Relaxed structures from a DFT study of NH3 adsorbed on bare Cu2O(111)

They can include metastable forms and reference structures, such as a clean host or a free molecule. Learned potentials proposed many of the starting structures, and made any amorphous part.

A slab (Cu64H3NO32), relaxed in r2SCAN+rVV10 with the first 48 atoms held:
100
Lattice="11.9648 0 0 -5.9824 10.3618 0 0 0 26" pbc="T T F"
O 3.5 1.739 5
O 9.482 1.739 5
O 0.509 6.92 5
O 6.491 6.92 5
Cu -1.04 2.603 5.627
Cu 4.942 2.603 5.627
Cu -4.031 7.784 5.627
Cu 1.951 7.784 5.627
Cu 3.378 0.077 5.687
Cu 9.361 0.077 5.687
Cu 2.124 2.662 5.716
Cu 8.107 2.662 5.716
Cu 0.387 5.258 5.687
Cu 6.369 5.258 5.687
Cu -0.867 7.843 5.716
Cu 5.116 7.843 5.716
O 0.505 3.472 6.111
O 6.487 3.472 6.111
O -2.486 8.653 6.111
O 3.496 8.653 6.111
Cu -2.011 4.684 6.224
Cu 3.971 4.684 6.224
Cu -5.002 9.865 6.224
Cu 0.98 9.865 6.224
O -0.15 0.395 7.472
O 5.833 0.395 7.472
O -3.141 5.576 7.472
O 2.841 5.576 7.472
Cu 0.05 3.676 7.914
Cu 6.032 3.676 7.914
Cu -2.941 8.857 7.914
Cu 3.041 8.857 7.914
Cu 1.334 1.229 8.211
Cu 4.325 1.218 8.158
Cu 7.316 1.229 8.211
Cu 10.307 1.218 8.158
Cu -1.658 6.41 8.211
Cu 1.334 6.399 8.158
Cu 4.325 6.41 8.211
Cu 7.316 6.399 8.158
Cu 2.772 3.872 8.253
Cu 8.754 3.872 8.253
Cu -0.219 9.053 8.253
Cu 5.763 9.053 8.253
O 2.842 2.11 8.836
O 8.824 2.11 8.836
O -0.149 7.291 8.836
O 5.833 7.291 8.836
O 5.735 3.732 9.747
O -0.16 3.918 9.742
O -3.311 8.872 9.734
O 2.773 9.101 9.739
Cu 4.282 4.742 10.3
Cu -4.729 9.911 10.318
Cu 1.186 9.867 10.326
Cu 5.681 2 10.403
Cu -0.156 2.205 10.445
Cu 1.327 4.819 10.391
Cu -3.26 7.159 10.446
Cu 2.831 7.394 10.448
Cu -1.819 9.704 10.446
Cu 4.28 9.975 10.375
Cu 7.238 4.553 10.45
Cu -1.687 4.681 10.453
Cu 2.773 1.852 10.667
Cu 8.924 2.1 10.669
Cu 5.769 7.022 10.658
Cu -0.093 7.328 10.666
O -0.203 0.468 11.048
O 5.623 0.273 11.065
O 8.722 5.43 11.128
O 2.839 5.662 11.058
O 2.703 1.527 12.502
O 9.05 2.089 12.513
Cu 3.114 4.439 12.476
O 5.662 6.666 12.481
O -0.002 7.406 12.505
Cu 6.01 9.638 12.495
Cu 6.672 0.293 12.639
Cu -1.371 3.069 12.768
Cu 0.066 5.577 12.776
Cu -1.739 7.962 12.797
Cu 7.337 2.656 12.898
Cu 1.393 2.774 12.878
Cu 5.618 4.863 12.883
Cu -2.961 5.382 12.945
Cu 4.352 7.899 12.89
Cu 1.556 8.319 12.886
Cu -3.441 10.091 12.914
Cu 9.063 0.297 12.955
Cu 4.267 2.395 12.972
Cu 7.183 7.594 12.962
O 0.097 3.894 13.438
O 5.76 3.2 13.586
O -3.31 8.415 13.594
O 3.09 8.975 13.588
N -2.756 5.404 14.844
H -1.843 5.032 15.099
H -2.811 6.372 15.159
H 8.501 4.868 15.338

A slab (Cu64H3NO32), relaxed in r2SCAN+rVV10 with the first 48 atoms held:
100
Lattice="11.9648 0 0 -5.9824 10.3618 0 0 0 26" pbc="T T F"
O 3.5 1.739 5
O 9.482 1.739 5
O 0.509 6.92 5
O 6.491 6.92 5
Cu -1.04 2.603 5.627
Cu 4.942 2.603 5.627
Cu -4.031 7.784 5.627
Cu 1.951 7.784 5.627
Cu 3.378 0.077 5.687
Cu 9.361 0.077 5.687
Cu 2.124 2.662 5.716
Cu 8.107 2.662 5.716
Cu 0.387 5.258 5.687
Cu 6.369 5.258 5.687
Cu -0.867 7.843 5.716
Cu 5.116 7.843 5.716
O 0.505 3.472 6.111
O 6.487 3.472 6.111
O -2.486 8.653 6.111
O 3.496 8.653 6.111
Cu -2.011 4.684 6.224
Cu 3.971 4.684 6.224
Cu -5.002 9.865 6.224
Cu 0.98 9.865 6.224
O -0.15 0.395 7.472
O 5.833 0.395 7.472
O -3.141 5.576 7.472
O 2.841 5.576 7.472
Cu 0.05 3.676 7.914
Cu 6.032 3.676 7.914
Cu -2.941 8.857 7.914
Cu 3.041 8.857 7.914
Cu 1.334 1.229 8.211
Cu 4.325 1.218 8.158
Cu 7.316 1.229 8.211
Cu 10.307 1.218 8.158
Cu -1.658 6.41 8.211
Cu 1.334 6.399 8.158
Cu 4.325 6.41 8.211
Cu 7.316 6.399 8.158
Cu 2.772 3.872 8.253
Cu 8.754 3.872 8.253
Cu -0.219 9.053 8.253
Cu 5.763 9.053 8.253
O 2.842 2.11 8.836
O 8.824 2.11 8.836
O -0.149 7.291 8.836
O 5.833 7.291 8.836
O -0.243 3.726 9.747
O 5.732 3.832 9.737
O -3.233 9.005 9.738
O 2.716 8.974 9.732
Cu -1.724 4.686 10.301
Cu 1.27 4.666 10.281
Cu 1.238 9.935 10.306
Cu -0.247 2.004 10.439
Cu 5.743 2.115 10.434
Cu 4.248 4.689 10.444
Cu 7.233 4.721 10.377
Cu -3.197 7.288 10.436
Cu 2.74 7.256 10.428
Cu 4.23 9.772 10.443
Cu -1.75 9.914 10.373
Cu -4.73 9.82 10.468
Cu 8.711 1.853 10.666
Cu 2.76 1.962 10.663
Cu -0.253 6.973 10.665
Cu 5.799 7.201 10.662
O -3.202 5.548 11.04
O 11.693 0.284 11.142
O 5.725 0.392 11.08
O 2.727 5.531 11.081
Cu -0.06 9.35 12.341
Cu 8.946 4.262 12.406
O 8.55 1.435 12.481
O 2.733 1.816 12.507
O -0.357 6.442 12.468
O 5.802 7.13 12.498
Cu 2.167 4.569 12.611
Cu 2.858 0.002 12.815
Cu 7.162 2.613 12.802
Cu 4.233 2.862 12.777
Cu 5.823 5.302 12.75
Cu 4.117 7.816 12.791
Cu -4.551 7.988 12.754
Cu -1.7 7.641 12.884
Cu 2.446 9.988 12.866
Cu -0.39 4.678 13.024
Cu 1.143 7.392 12.978
Cu 5.768 10.314 12.954
Cu 10.086 2.272 13.05
Cu 1.115 2.467 13.063
O 5.771 3.611 13.359
O -3.04 8.685 13.472
O 2.562 8.324 13.569
O -0.43 3.036 13.809
N 5.769 10.085 14.856
H 4.982 9.516 15.159
H -5.34 9.627 15.159
H -0.274 0.626 15.323

A slab (Cu64H3NO32), relaxed in r2SCAN+rVV10 with the first 48 atoms held:
100
Lattice="11.9648 0 0 -5.9824 10.3618 0 0 0 26" pbc="T T F"
O 3.5 1.739 5
O 9.482 1.739 5
O 0.509 6.92 5
O 6.491 6.92 5
Cu -1.04 2.603 5.627
Cu 4.942 2.603 5.627
Cu -4.031 7.784 5.627
Cu 1.951 7.784 5.627
Cu 3.378 0.077 5.687
Cu 9.361 0.077 5.687
Cu 2.124 2.662 5.716
Cu 8.107 2.662 5.716
Cu 0.387 5.258 5.687
Cu 6.369 5.258 5.687
Cu -0.867 7.843 5.716
Cu 5.116 7.843 5.716
O 0.505 3.472 6.111
O 6.487 3.472 6.111
O -2.486 8.653 6.111
O 3.496 8.653 6.111
Cu -2.011 4.684 6.224
Cu 3.971 4.684 6.224
Cu -5.002 9.865 6.224
Cu 0.98 9.865 6.224
O -0.15 0.395 7.472
O 5.833 0.395 7.472
O -3.141 5.576 7.472
O 2.841 5.576 7.472
Cu 0.05 3.676 7.914
Cu 6.032 3.676 7.914
Cu -2.941 8.857 7.914
Cu 3.041 8.857 7.914
Cu 1.334 1.229 8.211
Cu 4.325 1.218 8.158
Cu 7.316 1.229 8.211
Cu 10.307 1.218 8.158
Cu -1.658 6.41 8.211
Cu 1.334 6.399 8.158
Cu 4.325 6.41 8.211
Cu 7.316 6.399 8.158
Cu 2.772 3.872 8.253
Cu 8.754 3.872 8.253
Cu -0.219 9.053 8.253
Cu 5.763 9.053 8.253
O 2.842 2.11 8.836
O 8.824 2.11 8.836
O -0.149 7.291 8.836
O 5.833 7.291 8.836
O 5.683 3.779 9.737
O -0.148 3.901 9.749
O -3.261 8.906 9.741
O 2.837 9.172 9.735
Cu -1.737 4.674 10.308
Cu 4.244 4.799 10.32
Cu 1.238 9.899 10.323
Cu 5.684 2.045 10.388
Cu 7.192 4.591 10.436
Cu 1.328 4.825 10.39
Cu -3.289 7.175 10.402
Cu -1.776 9.772 10.434
Cu -4.675 9.865 10.45
Cu 4.352 9.987 10.436
Cu -0.102 2.194 10.463
Cu 2.873 7.473 10.462
Cu 2.859 1.96 10.666
Cu 8.99 2.242 10.665
Cu 5.79 7.16 10.663
Cu 0.013 7.42 10.672
O 5.685 0.316 11.051
O -0.123 0.468 11.129
O 8.697 5.443 11.06
O 2.794 5.737 11.06
Cu 6.811 0.683 12.523
O 2.91 1.82 12.51
O 9.21 2.485 12.493
Cu -2.097 5.798 12.504
O 5.756 7.016 12.499
O 0.235 7.609 12.512
Cu 3.269 4.775 12.617
Cu 7.378 7.861 12.783
Cu 4.404 8.245 12.783
Cu -3.141 10.356 12.769
Cu 0.048 0.231 12.944
Cu 1.563 3.022 12.894
Cu 7.484 2.998 12.895
Cu -1.21 3.418 12.888
Cu 5.73 5.21 12.877
Cu -1.498 8.117 12.891
Cu 1.71 8.65 12.92
Cu 9.175 0.702 12.965
Cu 4.464 2.711 12.956
Cu 0.26 5.818 12.971
O -3.117 8.676 13.451
O 5.92 3.556 13.588
O 0.309 4.121 13.58
O 3.23 9.377 13.591
N 0.112 0.015 14.842
H -5.098 9.764 15.098
H 5.222 9.942 15.139
H 0.221 0.888 15.35
